Relaxed structures: Fm-3m Al(100) on I4/mmm Ca4P2O(001)

5 cells of Al(100) on 2 of Ca4P2O(001), with [031] along [1-10]; the film is strained by +0.8% and +0.8% in the plane and −0.7% along its normal. The learned potential PET-MAD placed the film on the substrate, for up to three pairs of terminations. DFT then relaxed up to 6 Å on each side of the interface, with the rest of the substrate held and the rest of the film rigid, and the same atoms of each slab alone.

The interface (Al30Ca24O6P12), relaxed in r2SCAN+rVV10:
72
Lattice="4.4829 4.4829 0 -4.4829 4.4829 0 0 0 46.08" pbc="T T F"
Ca 0.003 0.005 6.58
Ca 0.003 4.488 6.58
P 2.236 2.239 7.029
P 2.236 6.722 7.029
O -0.001 4.481 9.049
O 4.482 4.481 9.049
Ca -0.003 2.241 9.093
Ca -2.244 4.482 9.09
Ca 2.239 4.482 9.09
Ca -0.003 6.724 9.093
P -2.241 2.241 11.15
P 2.241 2.241 11.15
Ca 0 0 11.709
Ca 0 4.483 11.709
Ca -2.241 2.241 14.012
Ca 2.241 2.241 14.012
P 0 0 14.572
P 0 4.483 14.572
O -2.241 2.241 16.613
Ca 0 2.241 16.613
O 2.241 2.241 16.613
Ca -2.241 4.483 16.613
Ca 2.241 4.483 16.613
Ca 0 6.724 16.613
P 0 0 18.654
P 0 4.483 18.654
Ca -2.241 2.241 19.213
Ca 2.241 2.241 19.213
Ca 0 0 21.517
Ca 0 4.483 21.517
P -2.241 2.241 22.076
P 2.241 2.241 22.076
Ca 0 2.241 24.047
O -0.004 0.006 24.055
Ca -2.241 4.483 24.097
O 0.005 4.477 24.055
Ca 2.242 4.483 24.086
Ca 0.001 6.724 24.131
P -2.245 2.257 26.095
P -2.236 6.708 26.095
Ca -0.033 0.157 26.756
Ca 0.034 4.326 26.756
Al -2.469 2.652 28.53
Al -2.009 6.314 28.531
Al 0.003 2.241 29.568
Al 0.526 5.163 29.653
Al -0.517 8.284 29.653
Al 1.834 3.157 31.442
Al 2.659 5.806 31.443
Al -0.934 4.004 31.582
Al -3.538 4.96 31.581
Al 0.005 6.723 31.728
Al 0.005 2.24 33.517
Al -2.676 3.111 33.544
Al 3.581 4.082 33.533
Al 0.912 4.881 33.534
Al -1.797 5.853 33.544
Al 1.798 3.137 35.493
Al -0.892 4.034 35.493
Al -3.581 4.93 35.493
Al 2.695 5.827 35.493
Al 0.005 6.723 35.493
Al 0.004 2.24 37.494
Al -2.685 3.137 37.494
Al 3.591 4.033 37.494
Al 0.901 4.93 37.494
Al -1.789 5.827 37.494
Al 1.798 3.135 39.512
Al -0.892 4.031 39.512
Al -3.582 4.928 39.512
Al 2.694 5.825 39.512
Al 0.004 6.721 39.512

The strained slab of Fm-3m Al(100) alone (Al30), relaxed in r2SCAN+rVV10:
30
Lattice="4.4829 4.4829 0 -4.4829 4.4829 0 0 0 24" pbc="T T F"
Al 0.008 2.241 7.079
Al -2.682 3.138 7.079
Al 3.594 4.034 7.079
Al 0.904 4.931 7.079
Al -1.785 5.827 7.079
Al 1.801 3.138 9.078
Al -0.889 4.034 9.078
Al -3.578 4.931 9.078
Al 2.698 5.828 9.078
Al 0.008 6.724 9.078
Al 0.008 2.241 11.046
Al -2.682 3.138 11.046
Al 3.594 4.035 11.046
Al 0.904 4.931 11.046
Al -1.785 5.828 11.046
Al 1.801 3.138 13.004
Al -0.889 4.035 13.004
Al -3.579 4.931 13.004
Al 2.697 5.828 13.004
Al 0.008 6.724 13.004
Al 0.007 2.241 15.005
Al -2.683 3.138 15.005
Al 3.593 4.035 15.005
Al 0.903 4.931 15.005
Al -1.786 5.828 15.005
Al 1.8 3.136 17.022
Al -0.89 4.032 17.022
Al -3.58 4.929 17.022
Al 2.696 5.826 17.022
Al 0.007 6.722 17.022
